Relaxed structures: P63/mmc C(0001) on Fm-3m K2Te(111)

16 cells of C(0001) on 3 of K2Te(111), with [2-1-10] along [1-21]; the film is strained by +1.4% and +1.4% in the plane and +0.3% along its normal. The learned potential PET-MAD placed the film on the substrate, for up to three pairs of terminations. DFT then relaxed up to 6 Å on each side of the interface, with the rest of the substrate held and the rest of the film rigid, and the same atoms of each slab alone.

The interface (C128K24Te12), relaxed in r2SCAN+rVV10:
164
Lattice="0 9.9585 0 -8.6243 -4.9793 0 0 0 43.2" pbc="T T F"
K -2.876 -1.657 6.553
K -5.751 3.322 6.553
K -0.001 3.322 6.553
Te -5.75 0.001 7.658
Te 0 0.001 7.658
Te -2.875 4.98 7.658
K -5.741 -3.311 8.871
K -8.616 1.669 8.871
K -2.867 1.669 8.871
K -5.75 0 11.205
K 0 0 11.205
K -2.875 4.979 11.205
Te -5.75 -3.32 12.379
Te -2.875 1.66 12.379
Te 0 6.639 12.379
K -2.875 -1.66 13.552
K -5.75 3.32 13.552
K 0 3.319 13.552
K -5.75 -3.32 15.899
K -2.875 1.66 15.899
K 0 6.639 15.899
Te -2.875 -1.66 17.073
Te -5.75 3.32 17.073
Te 0 3.32 17.073
K -5.75 0 18.247
K 0 0 18.247
K -2.875 4.979 18.247
K -8.623 -1.666 20.608
K -2.878 -1.655 20.609
K -5.754 3.314 20.607
Te -5.75 -0.003 21.81
Te -0.007 -0.003 21.806
Te -2.877 4.977 21.791
K -2.88 1.681 22.981
K -5.74 6.621 22.957
K -0.01 6.627 22.954
C -7.976 -1.536 26.047
C -3.669 -1.535 26.048
C -3.668 0.95 26.05
C -5.822 2.194 26.048
C -4.384 2.199 26.044
C -1.508 2.194 26.047
C -0.068 2.2 26.048
C -6.54 3.439 26.05
C -3.668 3.443 26.042
C -2.229 3.439 26.038
C -5.823 4.683 26.042
C -4.384 4.692 26.042
C -1.511 4.681 26.042
C -0.073 4.687 26.05
C -3.66 5.93 26.046
C -2.223 5.929 26.047
C -4.379 7.176 26.049
C -2.23 8.425 26.049
C -7.978 -4.027 26.054
C -5.819 -2.784 26.061
C -6.538 -1.538 26.056
C -5.827 -0.293 26.054
C -4.389 -0.29 26.053
C -1.508 -0.295 26.052
C -7.981 0.952 26.056
C -6.542 0.954 26.051
C -2.228 0.951 26.055
C -7.978 3.446 26.057
C -6.539 5.932 26.055
C -1.513 7.177 26.051
C -0.073 7.182 26.057
C -0.072 9.67 26.052
C -7.956 -3.986 29.433
C -7.238 -2.743 29.436
C -5.8 -2.737 29.43
C -7.954 -1.495 29.432
C -5.082 -1.496 29.43
C -3.645 -1.495 29.428
C -7.237 -0.251 29.429
C -5.799 -0.252 29.432
C -2.926 -0.253 29.424
C -1.486 -0.249 29.428
C -7.952 0.996 29.424
C -5.082 0.991 29.433
C -3.643 0.996 29.427
C -0.77 0.995 29.43
C -7.24 2.239 29.427
C -5.802 2.237 29.432
C -2.925 2.238 29.428
C -1.487 2.241 29.427
C -7.955 3.485 29.429
C -5.085 3.48 29.43
C -3.645 3.484 29.432
C -0.768 3.481 29.427
C -7.238 4.726 29.426
C -5.798 4.731 29.423
C -2.925 4.727 29.431
C -1.486 4.729 29.426
C -5.083 5.975 29.423
C -3.645 5.973 29.429
C -0.767 5.972 29.427
C -2.928 7.217 29.433
C -1.488 7.218 29.435
C -0.769 8.461 29.434
C -7.947 -3.968 32.8
C -5.791 -2.723 32.8
C -7.947 -1.478 32.8
C -6.509 -1.478 32.8
C -3.635 -1.478 32.8
C -5.791 -0.233 32.8
C -4.353 -0.233 32.8
C -1.478 -0.233 32.8
C -7.947 1.011 32.8
C -6.509 1.011 32.8
C -3.635 1.011 32.8
C -2.197 1.011 32.8
C -5.791 2.256 32.8
C -4.353 2.256 32.8
C -1.478 2.256 32.8
C -0.041 2.256 32.8
C -7.947 3.501 32.8
C -6.509 3.501 32.8
C -3.635 3.501 32.8
C -2.197 3.501 32.8
C -5.791 4.746 32.8
C -4.353 4.746 32.8
C -1.478 4.746 32.8
C -0.041 4.746 32.8
C -6.509 5.991 32.8
C -3.635 5.991 32.8
C -2.197 5.991 32.8
C -4.353 7.236 32.8
C -1.478 7.236 32.8
C -0.041 7.236 32.8
C -2.197 8.48 32.8
C -0.041 9.725 32.8
C -7.953 -3.984 36.312
C -7.234 -2.739 36.312
C -5.797 -2.739 36.312
C -7.953 -1.494 36.312
C -5.078 -1.494 36.312
C -3.641 -1.494 36.312
C -7.234 -0.25 36.312
C -5.797 -0.25 36.312
C -2.922 -0.249 36.312
C -1.485 -0.25 36.312
C -7.953 0.995 36.312
C -5.078 0.995 36.312
C -3.641 0.995 36.312
C -0.766 0.995 36.312
C -7.234 2.24 36.312
C -5.797 2.24 36.312
C -2.922 2.24 36.312
C -1.485 2.24 36.312
C -7.953 3.485 36.312
C -5.078 3.485 36.312
C -3.641 3.485 36.312
C -0.766 3.485 36.312
C -7.234 4.73 36.312
C -5.797 4.73 36.312
C -2.922 4.73 36.312
C -1.485 4.73 36.312
C -5.078 5.975 36.312
C -3.641 5.974 36.312
C -0.766 5.975 36.312
C -2.922 7.219 36.312
C -1.485 7.219 36.312
C -0.766 8.464 36.312

The strained slab of P63/mmc C(0001) alone (C128), relaxed in r2SCAN+rVV10:
128
Lattice="0 9.9585 0 -8.6243 -4.9793 0 0 0 24" pbc="T T F"
C -7.947 -4.028 6.991
C -5.792 -2.787 6.99
C -7.949 -1.538 6.992
C -6.509 -1.539 6.991
C -3.637 -1.535 6.992
C -5.793 -0.297 6.99
C -4.354 -0.287 6.992
C -1.482 -0.293 6.99
C -7.957 0.949 6.991
C -6.517 0.947 6.988
C -3.637 0.954 6.991
C -2.198 0.955 6.991
C -5.801 2.189 6.99
C -4.362 2.198 6.99
C -1.478 2.194 6.99
C -0.039 2.199 6.992
C -7.953 3.439 6.991
C -6.514 3.439 6.992
C -3.641 3.437 6.992
C -2.201 3.439 6.989
C -5.795 4.679 6.989
C -4.356 4.686 6.992
C -1.487 4.683 6.989
C -0.048 4.686 6.989
C -6.508 5.929 6.988
C -3.641 5.929 6.991
C -2.202 5.931 6.991
C -4.352 7.181 6.99
C -1.486 7.172 6.99
C -0.047 7.178 6.992
C -2.198 8.423 6.989
C -0.042 9.669 6.99
C -7.974 -4.083 10.379
C -7.253 -2.844 10.379
C -5.814 -2.838 10.379
C -7.973 -1.598 10.378
C -5.1 -1.594 10.378
C -3.661 -1.593 10.379
C -7.259 -0.354 10.378
C -2.946 -0.351 10.379
C -5.82 -0.348 10.379
C -1.506 -0.348 10.38
C -7.975 0.895 10.379
C -5.104 0.894 10.377
C -3.665 0.896 10.38
C -0.789 0.894 10.376
C -7.26 2.137 10.378
C -5.821 2.142 10.379
C -2.946 2.137 10.376
C -1.507 2.141 10.381
C -7.976 3.386 10.379
C -5.103 3.384 10.38
C -3.664 3.385 10.379
C -0.787 3.381 10.38
C -7.257 4.627 10.38
C -5.818 4.633 10.377
C -2.942 4.624 10.378
C -1.504 4.629 10.377
C -5.097 5.872 10.377
C -3.658 5.872 10.382
C -0.79 5.873 10.379
C -2.945 7.117 10.377
C -1.506 7.121 10.379
C -0.791 8.363 10.379
C -7.95 -4.054 13.745
C -5.794 -2.809 13.745
C -7.95 -1.565 13.745
C -6.512 -1.565 13.746
C -3.638 -1.565 13.745
C -5.794 -0.32 13.745
C -4.356 -0.32 13.746
C -1.482 -0.32 13.745
C -7.95 0.925 13.745
C -6.512 0.925 13.746
C -3.638 0.925 13.745
C -2.2 0.925 13.746
C -5.794 2.17 13.745
C -4.356 2.17 13.746
C -1.482 2.17 13.745
C -0.044 2.17 13.746
C -7.95 3.415 13.745
C -6.512 3.415 13.746
C -3.638 3.415 13.745
C -2.2 3.415 13.746
C -5.794 4.66 13.745
C -4.356 4.66 13.746
C -1.482 4.66 13.745
C -0.044 4.66 13.746
C -6.512 5.904 13.746
C -3.638 5.904 13.745
C -2.2 5.904 13.746
C -4.356 7.149 13.746
C -1.482 7.149 13.745
C -0.044 7.149 13.746
C -2.2 8.394 13.746
C -0.044 9.639 13.746
C -7.956 -4.07 17.257
C -7.237 -2.825 17.257
C -5.8 -2.825 17.257
C -7.956 -1.581 17.257
C -5.082 -1.581 17.257
C -3.644 -1.581 17.257
C -7.237 -0.336 17.257
C -5.8 -0.336 17.257
C -2.925 -0.336 17.257
C -1.488 -0.336 17.257
C -7.956 0.909 17.257
C -5.082 0.909 17.257
C -3.644 0.909 17.257
C -0.769 0.909 17.257
C -7.237 2.154 17.257
C -5.8 2.154 17.257
C -2.925 2.154 17.257
C -1.488 2.154 17.257
C -7.956 3.399 17.257
C -5.082 3.399 17.257
C -3.644 3.399 17.257
C -0.769 3.399 17.257
C -7.237 4.643 17.257
C -5.8 4.643 17.257
C -2.925 4.643 17.257
C -1.488 4.643 17.257
C -5.082 5.888 17.257
C -3.644 5.888 17.257
C -0.769 5.888 17.257
C -2.925 7.133 17.257
C -1.488 7.133 17.257
C -0.769 8.378 17.257
